Relaxed structures from a DFT study of one added water molecule (whole or as two hydroxyls) in amorphous In-Ga oxide (In:Ga = 3:1)

They can include metastable forms and reference structures, such as a clean host or a free molecule. Learned potentials proposed many of the starting structures, and made any amorphous part.

A periodic cell (Ga18H2In54O109), relaxed in r2SCAN:
183
Lattice="13.3577 0 0 0 13.3577 0 0 0 13.3577" pbc="T T T"
Ga 11.654 10.289 0.029
O 8.68 2.249 0.118
In 13.305 4.609 0.094
In 0.882 8.611 0.133
O 2.188 13.332 0.058
In 8.135 6.757 0.349
O 11.469 5.748 0.375
O 11.63 8.43 0.376
O 0.09 10.504 0.357
In 10.107 4.045 0.452
O 8.257 8.821 0.52
O 2.709 10.076 0.694
O 11.897 2.965 0.768
O 6.189 6.259 0.883
Ga 11.574 13.16 0.872
O 10.691 11.495 1.006
O 3.561 2.489 1.1
Ga 4.289 9.232 1.313
In 1.328 1.663 1.415
In 1.385 11.819 1.412
O 13.268 13.352 1.46
O 6.443 3.094 1.618
In 6.509 11.967 1.598
O 1.291 4.486 1.678
O 1.059 7.588 1.841
O 4.928 13.25 1.763
In 2.628 6.115 1.922
In 8.131 1.986 2.104
O 9.301 6.515 2.138
O 10.511 0.573 2.192
In 11.349 7.068 2.184
O 5.407 10.325 2.217
O 4.024 7.71 2.296
Ga 8.382 9.094 2.288
Ga 4.788 3.115 2.389
O 7.827 0.03 2.548
O 9.505 3.482 2.552
In 11.391 2.405 2.819
O 7.989 10.826 2.773
O 2.223 0.352 2.923
O 4.291 4.847 2.853
In 5.739 6.511 2.932
In 9.673 12.071 2.859
O 0.094 2.299 3.194
O 9.837 8.734 3.34
O 0.843 10.81 3.252
O 12.059 5.395 3.367
O 7.079 8.196 3.389
In 1.019 8.692 3.528
In 4.205 0.223 3.692
In 0.542 4.33 3.672
O 12.411 8.091 3.916
O 4.833 2.203 4.007
O 1.869 5.979 4.013
In 6.299 10.2 4.147
O 11.14 11.292 4.086
O 7.401 5.363 4.25
In 8.739 7.002 4.236
Ga 7.377 0.134 4.4
Ga 12.961 11.484 4.427
O 7.43 1.978 4.544
O 5.891 12.437 4.457
In 1.292 1.054 4.706
O 10.449 2.192 4.679
In 8.827 3.657 4.791
O 2.058 3.159 4.863
In 3.411 4.878 4.871
O 4.382 10.006 4.882
O 12.921 13.244 4.865
O 4.851 6.602 4.969
In 10.966 9.35 5.028
O 8.907 12.672 4.991
In 12.249 6.328 5.282
O 1.962 8.72 5.266
In 10.986 0.398 5.492
O 3.17 13.238 5.535
O 10.423 7.33 5.627
Ga 5.965 2.617 5.689
In 3.871 8.198 5.835
O 7.602 10.144 5.79
O 13.026 4.429 5.852
O 12.757 10.346 5.936
O 10.092 4.76 6.02
O 4.816 4.038 6.148
In 6.337 5.677 6.271
In 3.964 11.41 6.263
O 7.798 7.226 6.373
O 7.393 3.8 6.545
Ga 8.849 11.472 6.509
O 1.276 1.278 6.858
O 5.466 1.286 6.864
In 1.313 3.417 6.852
O 10.078 10.04 6.854
O 2.454 5.203 7.021
O 13.302 7.324 6.98
In 0.93 9.319 6.968
Ga 7.155 8.87 7.061
O 10.357 12.637 7.12
O 11.531 1.614 7.162
In 11.466 3.706 7.221
O 5.321 8.922 7.246
In 9.575 6.312 7.371
O 2.302 10.832 7.422
In 3.406 0.956 7.468
Ga 1.509 6.567 7.744
O 2.692 7.984 7.719
O 5.049 12.29 7.738
Ga 6.59 0.145 8.001
O 5.185 6.22 8.02
In 11.585 11.086 7.969
O 7.785 11.929 7.986
O 7.983 1.387 8.051
H 10.068 8.783 8.06
O 13.264 12.33 8.213
In 4.178 4.441 8.285
O 2.838 2.832 8.422
O 13.27 3.213 8.449
O 11.412 5.551 8.446
In 9.902 0.932 8.501
In 13.106 1.01 8.477
O 10.268 7.982 8.604
In 7.814 3.51 8.727
O 9.964 3.176 8.832
O 7.798 8.994 8.766
O 13.035 9.619 8.805
Ga 1.545 11.754 8.799
O 8.436 5.643 9.014
In 4.477 8.039 8.974
O 5.738 3.376 9.068
In 12.305 7.428 9.077
O 2.803 13.104 9.156
O 0.837 6.432 9.441
Ga 8.32 10.68 9.427
O 10.078 11.391 9.565
In 4.803 11.776 9.727
O 5.973 0.277 9.828
O 11.427 0.539 9.828
O 4.096 9.864 9.949
In 1.165 3.398 10.087
In 8.653 7.393 10.203
In 10.845 4.542 10.264
O 0.634 1.356 10.506
O 6.82 11.024 10.538
O 1.243 11.358 10.605
In 5.456 2.218 10.716
O 3.995 7.067 10.736
Ga 13.294 9.957 10.742
O 2.589 4.577 10.827
O 7.65 2.793 10.897
O 12.323 8.349 10.989
Ga 10.823 12.525 10.974
O 10.448 6.438 11.141
O 8.947 9.403 11.06
In 2.171 0.058 11.246
O 9.061 0.118 11.168
O 12.802 4.075 11.243
In 1.994 6.611 11.22
H 9.861 9.668 11.25
O 3.542 1.785 11.581
O 1.612 8.855 11.556
O 11.741 10.914 11.602
In 7.085 12.89 11.576
Ga 9.066 1.89 11.684
O 10.5 3.014 11.699
O 7.104 7.429 11.71
O 3.977 12.145 11.697
In 3.326 10.086 11.88
In 12.441 2.039 11.975
O 5.217 4.198 12.104
Ga 11.784 7.1 12.316
In 7.019 9.569 12.276
In 5.123 6.537 12.415
O 11.493 0.258 12.469
O 6.116 1.144 12.537
O 0.327 6.575 12.584
In 3.178 3.72 12.692
O 8.512 4.948 12.888
O 4.97 8.976 12.904
O 1.058 2.75 12.965
In 6.957 3.556 12.978
O 7.186 11.515 13.118
O 3.155 5.9 13.201
In 4.23 0.63 13.344

A periodic cell (Ga18H2In54O109), relaxed in HSE06:
183
Lattice="13.3577 0 0 0 13.3577 0 0 0 13.3577" pbc="T T T"
In 4.231 0.673 0.025
Ga 11.631 10.234 0.026
O 2.222 13.308 0.046
O 8.657 2.297 0.13
In 13.311 4.579 0.093
In 0.921 8.561 0.059
O 0.093 10.442 0.193
O 11.482 5.72 0.388
In 8.157 6.783 0.39
O 11.591 8.392 0.38
In 10.117 4.034 0.455
O 8.261 8.834 0.559
O 2.747 10.116 0.694
O 11.883 2.95 0.77
O 6.218 6.244 0.884
Ga 11.598 13.116 0.861
O 10.726 11.457 1.022
O 3.569 2.503 1.107
Ga 4.3 9.251 1.325
In 1.378 11.732 1.295
In 1.313 1.604 1.426
O 13.304 13.273 1.43
O 6.428 3.123 1.606
In 6.498 11.985 1.607
O 1.286 4.525 1.669
O 1.097 7.638 1.821
O 4.923 13.26 1.779
In 2.624 6.135 1.919
In 8.093 2.027 2.103
O 10.56 0.534 2.183
O 9.324 6.558 2.17
In 11.369 7.022 2.181
O 5.397 10.35 2.245
O 4.037 7.713 2.275
Ga 8.349 9.117 2.327
Ga 4.785 3.135 2.399
O 7.839 0.065 2.518
O 9.507 3.473 2.55
In 11.374 2.381 2.807
O 7.974 10.861 2.768
In 9.673 12.074 2.85
O 4.293 4.862 2.861
In 5.726 6.53 2.924
O 2.238 0.438 2.965
O 0.072 2.305 3.181
O 0.803 10.807 3.173
O 12.085 5.397 3.389
O 7.046 8.204 3.397
O 9.758 8.768 3.429
In 0.991 8.716 3.51
In 4.201 0.242 3.709
In 0.549 4.326 3.654
O 12.392 8.089 3.88
O 4.85 2.206 4.001
O 1.868 5.97 4
O 11.133 11.288 4.059
In 6.273 10.239 4.164
O 7.432 5.375 4.261
In 8.736 7.029 4.259
Ga 7.388 0.151 4.365
Ga 12.947 11.495 4.366
O 5.899 12.468 4.428
O 7.434 1.99 4.547
In 1.277 1.08 4.714
O 10.433 2.176 4.659
In 8.83 3.659 4.811
O 12.919 13.245 4.85
O 2.035 3.179 4.868
In 3.403 4.892 4.867
O 4.378 10.036 4.936
O 4.842 6.612 4.961
In 10.966 9.356 5.026
O 8.9 12.675 4.962
O 1.957 8.732 5.237
In 12.274 6.342 5.282
In 11.004 0.419 5.49
O 10.457 7.321 5.644
O 3.165 13.241 5.551
Ga 5.967 2.613 5.691
In 3.867 8.207 5.827
O 7.574 10.15 5.786
O 13.029 4.454 5.879
O 12.764 10.346 5.872
O 4.818 4.039 6.109
O 10.08 4.741 6.055
In 6.349 5.684 6.238
In 3.886 11.416 6.298
O 7.825 7.221 6.373
Ga 8.812 11.492 6.477
O 7.38 3.802 6.553
O 10.06 10.082 6.818
O 1.263 1.293 6.854
O 5.453 1.295 6.877
In 1.316 3.425 6.859
In 0.892 9.31 6.93
O 2.46 5.195 7.028
O 13.328 7.331 6.989
Ga 7.166 8.86 7.053
O 10.316 12.687 7.096
O 11.539 1.644 7.157
In 11.488 3.734 7.238
O 5.341 8.86 7.238
In 9.596 6.311 7.382
O 2.235 10.812 7.442
In 3.387 0.938 7.487
O 2.718 7.978 7.693
Ga 1.533 6.572 7.75
O 4.97 12.321 7.757
In 11.523 11.132 7.928
O 7.734 11.947 7.947
Ga 6.568 0.175 8.02
O 5.213 6.173 7.981
O 7.971 1.409 8.106
H 10.088 8.777 8.098
In 4.221 4.398 8.225
O 13.208 12.343 8.219
O 2.854 2.825 8.409
In 9.904 0.993 8.465
In 13.096 1.017 8.485
O 13.288 3.204 8.46
O 11.437 5.557 8.468
O 10.293 7.974 8.621
In 7.809 3.537 8.741
O 7.831 9.011 8.747
O 9.962 3.209 8.835
O 12.893 9.639 8.757
Ga 1.475 11.735 8.815
O 8.46 5.668 9.028
In 4.504 7.975 8.956
O 5.746 3.367 9.095
In 12.332 7.422 9.112
O 2.707 13.097 9.154
O 0.871 6.451 9.446
Ga 8.297 10.705 9.392
O 10.032 11.436 9.534
In 4.832 11.726 9.718
O 5.955 0.268 9.841
O 11.381 0.559 9.817
O 4.198 9.797 9.946
In 1.158 3.36 10.105
In 8.686 7.408 10.214
In 10.872 4.534 10.275
O 0.626 1.332 10.521
O 6.835 11.034 10.538
O 1.141 11.256 10.586
O 4.102 6.915 10.675
Ga 13.05 10.085 10.66
In 5.474 2.223 10.751
O 7.642 2.825 10.924
O 2.534 4.524 10.906
O 12.465 8.371 11.034
Ga 10.744 12.571 10.97
O 10.538 6.46 11.108
O 8.953 9.411 11.067
In 2.209 0.071 11.241
O 9.031 0.13 11.25
In 2.066 6.565 11.223
O 12.8 4.031 11.253
H 9.84 9.745 11.261
O 3.555 1.777 11.601
O 11.566 10.903 11.598
O 3.931 12.087 11.622
In 7.063 12.879 11.587
Ga 9.04 1.913 11.704
O 10.493 3.009 11.703
O 7.159 7.437 11.733
O 1.926 8.636 11.667
In 3.418 10.027 11.873
In 12.436 2.026 12.002
O 5.229 4.168 12.115
Ga 11.825 7.081 12.333
In 7.061 9.564 12.291
In 5.151 6.547 12.422
O 11.517 0.236 12.465
O 6.102 1.107 12.542
O 0.329 6.529 12.576
In 3.2 3.721 12.727
O 8.552 4.991 12.913
O 5.024 8.961 12.934
O 1.032 2.701 13.011
In 6.979 3.64 12.993
O 7.13 11.504 13.124
O 3.206 5.879 13.221

A periodic cell (Ga18In54O108), relaxed in HSE06:
180
Lattice="13.3577 0 0 0 13.3577 0 0 0 13.3577" pbc="T T T"
In 4.319 0.768 0.011
Ga 11.676 10.459 0.008
O 2.353 13.346 0.07
In 13.107 4.512 0.236
In 8.125 6.755 0.162
In 0.966 8.942 0.244
O 8.626 1.969 0.306
O 0.118 10.775 0.271
O 11.809 8.617 0.375
O 8.249 8.78 0.487
O 11.621 6.015 0.608
O 2.729 10.216 0.732
O 6.189 6.331 0.831
O 10.707 11.693 0.944
Ga 11.547 0.015 0.978
O 3.506 2.543 1.056
O 11.634 3.282 1.135
O 13.324 0.152 1.204
Ga 4.309 9.326 1.24
In 10.053 4.62 1.263
In 1.455 11.959 1.425
In 1.362 1.756 1.489
O 6.409 3.086 1.499
In 6.599 11.998 1.566
O 1.231 4.455 1.72
O 1.014 7.595 1.739
O 5.057 13.343 1.719
In 2.583 6.079 1.837
O 9.403 6.451 2.108
O 3.92 7.779 2.175
Ga 8.375 9.104 2.228
O 5.463 10.358 2.183
In 8.02 2.077 2.265
Ga 4.79 3.184 2.296
In 11.451 7.303 2.255
O 7.906 0.042 2.543
O 10.692 0.578 2.504
O 8.05 10.829 2.731
O 4.292 4.893 2.794
In 5.62 6.663 2.786
O 2.239 0.361 2.91
O 9.421 3.453 2.913
In 9.725 12.093 2.902
In 11.411 2.471 3.031
O 9.882 8.696 3.211
O 0.893 10.787 3.189
O 0.148 2.297 3.295
O 7.106 8.169 3.334
O 12.053 5.339 3.504
In 1.08 8.64 3.489
In 4.253 0.241 3.627
In 0.571 4.338 3.782
O 4.884 2.219 3.901
O 12.477 8.084 3.936
O 11.255 11.166 3.9
O 1.93 5.971 3.963
In 6.297 10.241 4.104
In 8.765 7.012 4.174
Ga 7.426 0.096 4.38
O 7.628 5.308 4.352
Ga 13.011 11.441 4.38
O 5.915 12.443 4.36
O 7.516 1.951 4.53
In 1.366 1.062 4.764
In 3.455 4.859 4.829
O 4.385 9.974 4.829
O 4.892 6.614 4.862
O 13.015 13.195 4.876
O 10.626 2.31 4.951
O 2.107 3.165 4.951
In 9.001 3.701 5.04
In 10.986 9.344 4.952
O 8.956 12.657 4.961
O 1.983 8.687 5.233
In 12.142 6.201 5.404
O 3.21 13.218 5.451
In 11.2 0.492 5.634
Ga 6.036 2.57 5.566
O 10.399 7.368 5.552
O 7.561 10.156 5.725
In 3.894 8.167 5.793
O 12.787 10.326 5.898
O 4.978 4.045 5.994
O 13.173 4.446 6.08
In 6.428 5.686 6.118
In 3.855 11.337 6.19
O 10.318 4.889 6.325
O 7.815 7.255 6.345
Ga 8.835 11.512 6.466
O 7.499 3.784 6.569
O 10.077 10.148 6.635
O 5.653 1.23 6.753
O 1.393 1.219 6.927
In 0.899 9.228 6.92
O 13.31 7.245 7.012
Ga 7.139 8.901 6.999
In 1.53 3.329 7.054
O 2.595 5.148 7.06
O 10.381 12.734 7.129
O 5.309 8.877 7.197
O 11.775 1.627 7.335
In 3.572 0.777 7.44
In 9.513 6.52 7.418
O 2.22 10.771 7.359
In 11.693 3.762 7.531
O 4.932 12.31 7.621
Ga 1.566 6.5 7.707
O 2.735 7.915 7.65
In 11.552 11.031 7.818
O 5.339 6.167 7.897
O 7.732 11.93 7.893
Ga 6.684 0.15 7.963
In 4.448 4.357 8.135
O 8.084 1.368 8.22
O 3.314 2.674 8.241
O 13.212 12.267 8.329
In 10.053 1.017 8.538
In 13.325 0.97 8.601
In 7.977 3.478 8.63
O 0.164 3.172 8.669
O 10.341 7.819 8.741
O 7.781 8.939 8.681
O 12.925 9.586 8.733
O 10.075 3.172 8.794
Ga 1.516 11.64 8.806
In 4.532 7.913 8.916
O 11.79 5.338 9.142
In 12.315 7.444 9.135
O 2.792 12.957 9.138
O 6.004 3.481 9.237
O 8.664 5.547 9.184
O 0.95 6.492 9.439
O 10.043 11.289 9.376
Ga 8.304 10.537 9.478
In 4.803 11.671 9.583
O 5.88 0.318 9.703
O 4.134 9.732 9.855
O 11.38 0.524 10.031
In 0.137 4.582 10.241
In 8.805 7.577 10.258
O 6.729 11.111 10.384
In 10.201 4.565 10.53
O 0.674 0.871 10.578
In 5.238 2.19 10.57
O 4.126 6.782 10.611
Ga 13.055 10.076 10.604
O 1.303 11.017 10.569
Ga 10.614 12.346 10.77
O 2.12 4.452 10.878
O 12.501 8.377 11.067
O 8.738 9.512 11.063
O 8.795 2.954 11.159
In 2.146 6.53 11.334
In 2.315 13.258 11.267
O 9.056 13.263 11.33
O 11.992 3.668 11.476
O 10.262 6.519 11.524
In 7.016 12.889 11.461
O 3.51 1.737 11.595
O 11.742 11.096 11.574
O 4.021 12.035 11.566
O 7.114 7.263 11.671
In 12.746 1.769 11.826
In 3.403 10.003 11.782
O 1.964 8.508 11.911
Ga 9.505 1.531 12.146
O 5.337 4.03 12.053
O 0.087 6.027 12.108
In 7.023 9.577 12.231
O 6.153 1.262 12.305
In 5.253 6.225 12.28
Ga 11.826 7.144 12.376
In 2.996 3.629 12.553
O 11.162 0.864 12.739
In 7.17 3.312 12.843
O 5.022 9.106 12.868
O 0.892 2.729 13.028
O 7.045 11.558 13.033
O 8.599 4.808 13.195
O 3.219 5.726 13.162

A periodic cell (Ga18H2In54O109), relaxed in r2SCAN:
183
Lattice="13.3577 0 0 0 13.3577 0 0 0 13.3577" pbc="T T T"
In 8.305 6.795 0.007
Ga 11.721 10.569 0.003
O 2.322 13.258 0.119
O 8.554 2.013 0.243
O 0.186 10.793 0.187
In 13.128 4.517 0.283
In 1.012 8.941 0.269
O 11.831 8.702 0.355
O 8.433 8.825 0.46
O 11.663 6.07 0.656
O 2.803 10.137 0.74
O 6.358 6.337 0.764
Ga 11.51 0.153 1.024
O 10.743 11.771 0.973
O 3.452 2.444 1.071
O 13.296 0.14 1.171
O 11.637 3.267 1.154
In 10.093 4.654 1.317
Ga 4.375 9.245 1.284
In 1.37 1.682 1.469
O 6.401 3.158 1.521
In 1.436 11.906 1.49
In 6.649 12.042 1.556
O 1.308 4.438 1.727
O 1.066 7.51 1.68
O 5.068 13.327 1.693
In 2.69 6.055 1.803
O 9.424 6.495 2.127
In 11.345 7.534 2.133
O 5.513 10.37 2.136
In 8.051 2.144 2.225
Ga 4.742 3.117 2.245
O 4.083 7.677 2.206
Ga 8.387 9.159 2.2
O 7.919 0.121 2.56
O 10.704 0.688 2.587
O 8.081 10.887 2.725
O 4.303 4.83 2.815
In 5.822 6.479 2.8
O 2.202 0.192 2.912
In 9.767 12.143 2.924
O 9.377 3.535 2.993
O 0.818 10.606 3.127
In 11.476 2.662 3.16
O 9.908 8.792 3.194
O 0.232 2.215 3.324
O 7.138 8.235 3.31
In 1.09 8.372 3.527
In 4.21 0.054 3.571
O 12.049 4.865 3.608
O 4.762 2.086 3.822
In 0.703 4.267 3.794
O 12.447 7.869 3.911
O 1.921 6.043 3.975
O 11.245 11.173 3.98
In 6.343 10.24 4.078
O 7.374 5.445 4.178
In 8.74 7.038 4.167
Ga 7.439 0.151 4.388
Ga 13.044 11.347 4.365
O 5.951 12.451 4.373
O 7.442 2.027 4.617
In 1.408 1.003 4.784
O 4.41 9.992 4.758
In 3.481 4.908 4.868
O 4.858 6.602 4.884
O 13.09 13.096 4.895
O 10.574 2.276 5.008
O 2.202 3.16 4.982
In 10.993 9.285 4.993
O 8.965 12.702 4.959
In 8.984 3.658 5.122
O 2.014 8.783 5.21
Ga 5.76 2.414 5.376
In 12.103 6.063 5.363
O 10.368 7.305 5.511
O 3.227 13.169 5.46
In 11.252 0.447 5.558
In 3.91 8.196 5.75
O 7.584 10.209 5.729
O 12.793 10.235 5.893
O 5.079 4.007 5.984
In 6.418 5.747 6.124
O 13.282 4.437 6.197
In 3.931 11.293 6.21
O 10.461 4.868 6.315
O 7.826 7.306 6.34
Ga 8.883 11.527 6.447
O 10.073 10.115 6.661
O 5.594 1.25 6.761
O 7.844 4.286 6.765
In 0.939 9.192 6.937
O 1.433 1.195 6.953
O 13.328 7.211 6.972
Ga 7.184 8.95 7.01
In 1.569 3.301 7.11
O 2.672 5.121 7.055
O 10.427 12.71 7.072
O 5.331 8.923 7.172
O 11.829 1.593 7.293
In 9.439 6.364 7.426
O 2.276 10.739 7.362
In 3.563 0.733 7.474
In 11.751 3.725 7.581
O 2.743 7.886 7.612
O 5.005 12.288 7.624
Ga 1.576 6.449 7.67
In 11.603 11.012 7.786
Ga 6.685 0.153 7.925
O 5.363 6.165 7.94
O 7.795 11.96 7.907
O 8.097 1.395 8.054
In 4.492 4.328 8.134
O 3.356 2.643 8.321
O 13.26 12.238 8.299
In 10.069 0.988 8.47
In 13.318 0.937 8.634
O 10.378 7.777 8.618
O 0.189 3.13 8.744
In 8.023 3.44 8.717
O 7.827 9.028 8.694
O 12.983 9.569 8.738
O 10.122 3.151 8.823
Ga 1.554 11.606 8.794
In 4.533 7.94 8.886
In 12.356 7.424 9.076
O 11.783 5.336 9.214
O 2.839 12.905 9.166
O 6.018 3.476 9.319
O 8.665 5.591 9.342
O 10.122 11.39 9.307
O 0.98 6.465 9.415
Ga 8.352 10.673 9.423
In 4.802 11.685 9.613
O 5.906 0.32 9.661
O 4.119 9.744 9.852
O 11.41 0.576 10.005
In 8.992 7.814 10.224
In 0.137 4.58 10.289
O 6.743 11.109 10.39
H 6.188 4.606 10.516
H 7.338 5.643 10.548
O 0.642 0.797 10.611
In 5.112 2.085 10.577
In 10.192 4.6 10.61
O 4.142 6.863 10.614
Ga 13.084 10.064 10.618
O 1.325 11.03 10.579
Ga 10.659 12.386 10.753
O 2.133 4.444 10.884
O 12.46 8.374 11.031
O 8.946 9.754 11.022
O 8.716 2.97 11.082
O 6.664 5.224 11.131
O 9.073 13.308 11.235
In 2.178 6.521 11.338
In 2.224 13.103 11.326
O 11.958 3.697 11.544
In 7.049 12.89 11.454
O 3.371 1.57 11.57
O 10.219 6.626 11.638
O 7.272 7.601 11.626
O 11.786 11.142 11.559
O 4.054 11.991 11.639
In 12.726 1.77 11.826
In 3.45 9.949 11.82
O 1.925 8.521 11.862
Ga 9.457 1.575 12.1
O 5.093 3.623 12.118
O 0.1 6.036 12.12
In 7.194 9.663 12.204
O 6.128 1.151 12.313
In 5.28 6.681 12.351
Ga 11.871 7.171 12.383
In 3.01 3.573 12.545
O 11.102 0.896 12.732
In 7.084 3.421 12.807
O 5.07 8.938 12.879
O 0.878 2.729 13.028
O 7.167 11.569 13.048
O 3.306 5.783 13.134
O 8.697 4.789 13.174
In 4.294 0.663 13.305

A periodic cell (Ga18H2In54O109), relaxed in HSE06:
183
Lattice="13.3577 0 0 0 13.3577 0 0 0 13.3577" pbc="T T T"
In 8.27 6.8 0.049
O 2.342 13.25 0.104
In 1.064 8.952 0.249
O 0.183 10.76 0.195
O 8.536 2.02 0.268
In 13.11 4.511 0.25
O 11.784 8.697 0.336
O 8.423 8.816 0.489
O 11.663 6.083 0.67
O 2.824 10.154 0.727
O 6.331 6.362 0.772
Ga 11.528 0.117 1.007
O 10.746 11.755 0.965
O 3.454 2.455 1.071
O 13.311 0.084 1.171
O 11.626 3.308 1.176
Ga 4.392 9.268 1.28
In 1.379 1.619 1.427
In 10.099 4.68 1.372
O 6.396 3.157 1.544
In 1.453 11.882 1.471
O 1.312 4.512 1.648
In 6.656 12.051 1.557
O 1.112 7.562 1.678
O 5.067 13.317 1.688
In 2.707 6.091 1.787
In 11.317 7.577 2.113
In 8.045 2.161 2.246
O 9.438 6.504 2.168
O 4.101 7.696 2.192
Ga 8.375 9.186 2.222
O 5.514 10.388 2.153
Ga 4.736 3.137 2.26
O 7.923 0.138 2.553
O 10.724 0.674 2.555
O 8.086 10.917 2.721
O 4.285 4.843 2.817
In 5.808 6.502 2.814
O 2.22 0.184 2.903
In 9.781 12.155 2.933
O 9.378 3.53 3.037
In 11.496 2.622 3.143
O 0.834 10.617 3.127
O 9.893 8.801 3.209
O 0.261 2.211 3.253
O 7.132 8.273 3.324
In 1.064 8.394 3.524
In 4.22 0.071 3.562
In 0.736 4.269 3.671
O 12.085 4.792 3.673
O 4.766 2.091 3.826
O 1.911 6.034 3.942
O 12.436 7.857 3.881
O 11.259 11.152 3.946
O 7.3 5.53 4.137
In 6.33 10.26 4.093
In 8.723 7.054 4.175
Ga 13.043 11.353 4.349
Ga 7.444 0.139 4.373
O 5.945 12.461 4.359
O 7.447 2.006 4.624
In 1.416 1.026 4.754
O 4.414 10.01 4.81
In 3.452 4.925 4.872
O 4.815 6.61 4.903
O 13.105 13.107 4.874
O 10.612 2.222 4.984
O 2.141 3.194 4.959
In 11.005 9.279 4.985
O 8.951 12.676 4.951
In 9.04 3.581 5.164
O 1.999 8.757 5.206
Ga 5.772 2.415 5.382
In 12.098 6.03 5.372
O 10.379 7.289 5.498
O 3.225 13.201 5.452
In 11.325 0.454 5.627
O 7.573 10.189 5.736
In 3.896 8.21 5.763
O 12.794 10.237 5.87
O 5.059 4.004 5.956
In 6.403 5.741 6.099
In 3.875 11.329 6.206
O 13.262 4.519 6.35
O 10.437 4.85 6.341
O 7.836 7.274 6.349
Ga 8.867 11.522 6.438
O 10.089 10.136 6.635
O 7.791 4.213 6.696
O 5.591 1.254 6.771
O 1.409 1.218 6.921
In 0.923 9.193 6.923
O 2.664 5.121 7.042
O 13.319 7.243 6.99
Ga 7.183 8.922 7.01
In 1.543 3.316 7.101
O 10.418 12.73 7.078
O 5.346 8.85 7.179
O 11.822 1.623 7.336
In 9.455 6.385 7.424
O 2.245 10.738 7.355
In 3.547 0.746 7.468
In 11.753 3.753 7.649
O 2.733 7.875 7.609
O 4.973 12.291 7.619
Ga 1.556 6.439 7.653
In 11.584 11.025 7.788
Ga 6.685 0.164 7.932
O 5.369 6.118 7.937
O 7.783 11.967 7.891
O 8.098 1.404 8.091
In 4.503 4.291 8.098
O 3.328 2.654 8.263
O 13.241 12.26 8.267
In 10.065 1.004 8.487
In 13.33 0.946 8.641
O 10.391 7.753 8.64
In 8.008 3.466 8.678
O 7.862 9.018 8.678
O 12.948 9.587 8.726
O 0.205 3.115 8.78
O 10.097 3.161 8.829
Ga 1.524 11.616 8.783
In 4.517 7.899 8.87
In 12.37 7.422 9.084
O 2.807 12.918 9.136
O 11.791 5.335 9.243
O 6.013 3.452 9.321
O 8.661 5.575 9.308
O 10.103 11.396 9.309
O 0.985 6.445 9.411
Ga 8.348 10.659 9.416
In 4.813 11.668 9.59
O 5.911 0.302 9.667
O 4.157 9.723 9.825
O 11.391 0.571 10.01
In 9.004 7.802 10.235
In 0.151 4.582 10.298
O 6.753 11.104 10.383
H 6.178 4.6 10.529
H 7.313 5.648 10.537
O 0.628 0.761 10.62
In 5.172 2.062 10.616
In 10.196 4.594 10.602
O 4.146 6.875 10.623
Ga 13.06 10.072 10.6
O 1.299 11.024 10.55
Ga 10.643 12.387 10.756
O 2.126 4.443 10.933
O 12.48 8.371 11.028
O 8.943 9.736 11.016
O 8.762 2.998 11.141
O 6.651 5.23 11.124
In 2.188 6.511 11.339
In 2.251 13.117 11.302
O 9.077 13.307 11.293
O 11.98 3.692 11.539
In 7.061 12.86 11.459
O 3.399 1.577 11.569
O 10.231 6.6 11.615
O 7.293 7.593 11.646
O 11.771 11.138 11.555
O 4.026 11.959 11.58
In 12.734 1.771 11.813
In 3.486 9.925 11.78
O 1.971 8.506 11.864
Ga 9.465 1.583 12.142
O 5.136 3.585 12.146
O 0.094 6.038 12.117
In 7.221 9.652 12.215
O 6.127 1.092 12.324
In 5.279 6.709 12.356
Ga 11.867 7.166 12.38
In 3.042 3.582 12.558
O 11.122 0.926 12.751
In 7.109 3.447 12.849
O 5.084 8.95 12.876
O 0.864 2.705 13.041
O 3.338 5.79 13.126
O 7.14 11.544 13.053
In 4.298 0.688 13.323
O 8.678 4.814 13.263
Ga 11.72 10.553 13.352
